Relaxed structures: R-3m RbNdS2(10-14) on P4mm BaTiO3(210)

1 cell of RbNdS2(10-14) on 1 of BaTiO3(210), with [1-210] along [001]; the film is strained by −1.7% and −3.8% in the plane and +1.6% along its normal. The learned potential PET-MAD placed the film on the substrate, for up to three pairs of terminations. DFT then relaxed up to 6 Å on each side of the interface, with the rest of the substrate held and the rest of the film rigid, and the same atoms of each slab alone.

The interface (11 Ba, 6 Nd, 33 O, 6 Rb, 12 S and 11 Ti atoms), relaxed in r2SCAN+rVV10:
79
Lattice="4.0379 0 0 0 8.891 0 0 0 50.4" pbc="T T F"
O 1.963 1.147 6.666
Ba 4.011 5.435 6.799
O 3.969 2.899 7.455
O 1.975 7.042 7.52
Ti 2.055 2.573 7.643
Ba 0.012 0.02 8.098
O 1.955 4.552 8.254
Ti 2.047 6.312 9.23
O 1.974 1.81 9.305
O 3.962 6.265 9.262
O 1.954 8.04 10.148
Ba 0.009 3.605 10.2
O 3.939 0.886 11.028
Ti 2.115 0.859 11.066
O 1.971 5.321 11.067
O 1.974 2.667 11.937
Ba 0.013 7.113 11.937
O 1.974 0 12.826
Ti 2.087 4.446 12.826
O 3.953 4.446 12.826
Ba 0.013 1.778 13.715
O 1.974 6.224 13.715
O 1.974 3.556 14.604
Ti 2.087 8.002 14.604
O 3.953 8.002 14.604
O 1.974 0.889 15.493
Ba 0.013 5.335 15.493
Ti 2.087 2.667 16.383
O 3.953 2.667 16.383
O 1.974 7.113 16.383
Ba 0.013 0 17.272
O 1.974 4.446 17.272
O 1.974 1.778 18.161
Ti 2.087 6.224 18.161
O 3.953 6.224 18.161
Ba 0.013 3.556 19.05
O 1.974 8.002 19.05
Ti 2.087 0.889 19.939
O 3.953 0.889 19.939
O 1.974 5.335 19.939
O 1.963 2.712 20.872
Ba 0.01 7.169 20.859
O 1.965 0.064 21.639
Ti 2.093 4.502 21.651
O 3.939 4.423 21.79
Ba 4.032 1.708 22.584
O 1.956 6.163 22.585
O 3.954 7.976 23.434
Ti 2.077 7.914 23.618
O 1.984 3.532 23.773
O 1.979 0.903 24.391
Ba 4.032 5.347 24.481
O 1.979 7.071 25.128
Ti 2 2.446 25.214
O 4 2.626 25.562
Rb 4.007 7.737 27.011
S 1.99 4.796 27.187
S 1.989 1.154 27.922
Nd 4.009 3.081 27.926
S 4.009 3.031 30.726
Rb 1.99 5.57 30.725
Nd 1.99 1.049 30.833
S 4.009 8.016 31.042
S 1.991 1.145 33.67
Rb 4.009 3.578 33.923
Nd 4.008 8.026 33.922
S 1.987 6.013 34.177
S 4.01 8.122 36.786
Rb 1.99 1.665 37.039
Nd 1.989 6.113 37.037
S 4.006 4.099 37.293
S 1.99 6.083 39.978
Nd 4.008 4.125 40.22
Rb 4.01 8.529 40.201
S 1.986 2.112 40.375
S 4.009 3.987 43.126
Nd 1.988 1.967 43.191
S 4.007 0.115 43.528
Rb 1.992 6.485 43.552

The strained slab of R-3m RbNdS2(10-14) alone (6 Nd, 6 Rb and 12 S atoms), relaxed in r2SCAN+rVV10:
24
Lattice="4.0379 0 0 0 8.891 0 0 0 30.24" pbc="T T F"
Rb 4.014 7.404 7.09
S 1.994 4.847 7.159
S 1.995 1.031 7.577
Nd 4.013 3.022 7.57
S 4.013 2.904 10.307
Nd 1.994 0.913 10.44
Rb 1.994 5.42 10.46
S 4.013 7.881 10.681
S 1.995 1.003 13.314
Rb 4.013 3.437 13.567
Nd 4.012 7.885 13.565
S 1.992 5.871 13.821
S 4.014 7.981 16.43
Rb 1.994 1.524 16.682
Nd 1.993 5.971 16.681
S 4.011 3.958 16.937
S 1.994 5.942 19.622
Rb 4.014 8.388 19.845
Nd 4.012 3.984 19.864
S 1.99 1.97 20.019
Nd 1.992 1.825 22.835
S 4.013 3.845 22.77
Rb 1.996 6.344 23.196
S 4.011 8.864 23.172

The interface (11 Ba, 6 Nd, 33 O, 6 Rb, 12 S and 11 Ti atoms), relaxed in r2SCAN+rVV10:
79
Lattice="4.0379 0 0 0 8.891 0 0 0 51.2" pbc="T T F"
O 3.878 2.6 6.82
Ti 2.057 2.871 7.252
O 1.995 7.292 7.263
Ba 4.03 8.812 7.901
O 1.975 4.438 7.999
O 1.952 1.781 8.654
Ti 2.083 6.333 8.708
O 3.945 6.262 8.934
Ba 0.004 3.646 9.841
O 1.95 8.058 9.811
O 3.93 0.906 10.604
Ti 2.094 0.82 10.742
O 1.968 5.273 10.755
O 1.96 2.625 11.527
Ba 0.011 7.054 11.523
O 1.974 0 12.455
Ti 2.087 4.446 12.455
O 3.953 4.446 12.455
Ba 0.013 1.778 13.344
O 1.974 6.224 13.344
O 1.974 3.556 14.233
Ti 2.087 8.002 14.233
O 3.953 8.002 14.233
O 1.974 0.889 15.122
Ba 0.013 5.335 15.122
Ti 2.087 2.667 16.011
O 3.953 2.667 16.011
O 1.974 7.113 16.011
Ba 0.013 0 16.901
O 1.974 4.446 16.901
O 1.974 1.778 17.79
Ti 2.087 6.224 17.79
O 3.953 6.224 17.79
Ba 0.013 3.556 18.679
O 1.974 8.002 18.679
Ti 2.087 0.889 19.568
O 3.953 0.889 19.568
O 1.974 5.335 19.568
O 1.972 2.689 20.463
Ba 0.012 7.131 20.48
O 1.972 0.041 21.327
Ti 2.119 4.477 21.317
O 3.934 4.452 21.364
Ba 0.013 1.724 22.174
O 1.954 6.204 22.245
O 1.962 3.569 23.128
O 3.953 7.981 23.141
Ti 2.055 7.869 23.175
O 1.934 0.809 24.195
Ba 0.01 5.314 24.477
Ti 2.091 2.66 24.684
O 3.94 2.492 24.808
O 1.973 7.162 24.858
Ba 4.003 8.796 25.698
O 1.921 3.986 25.932
S 3.971 6.165 27.963
Nd 1.949 4.198 28.171
S 3.968 2.118 28.527
Rb 1.954 8.5 28.812
S 1.949 4.232 31.179
Nd 3.969 2.331 31.457
Rb 3.969 6.685 31.54
S 1.95 0.348 31.795
S 3.97 2.418 34.354
Nd 1.948 0.408 34.605
Rb 1.949 4.852 34.606
S 3.966 7.286 34.861
S 1.951 0.504 37.47
Rb 3.968 2.938 37.722
Nd 3.968 7.386 37.721
S 1.947 5.373 37.977
S 3.969 7.356 40.662
Rb 1.95 0.911 40.885
Nd 1.948 5.398 40.904
S 3.965 3.385 41.059
S 1.949 5.26 43.81
Nd 3.967 3.24 43.875
S 1.947 1.388 44.212
Rb 3.971 7.758 44.236
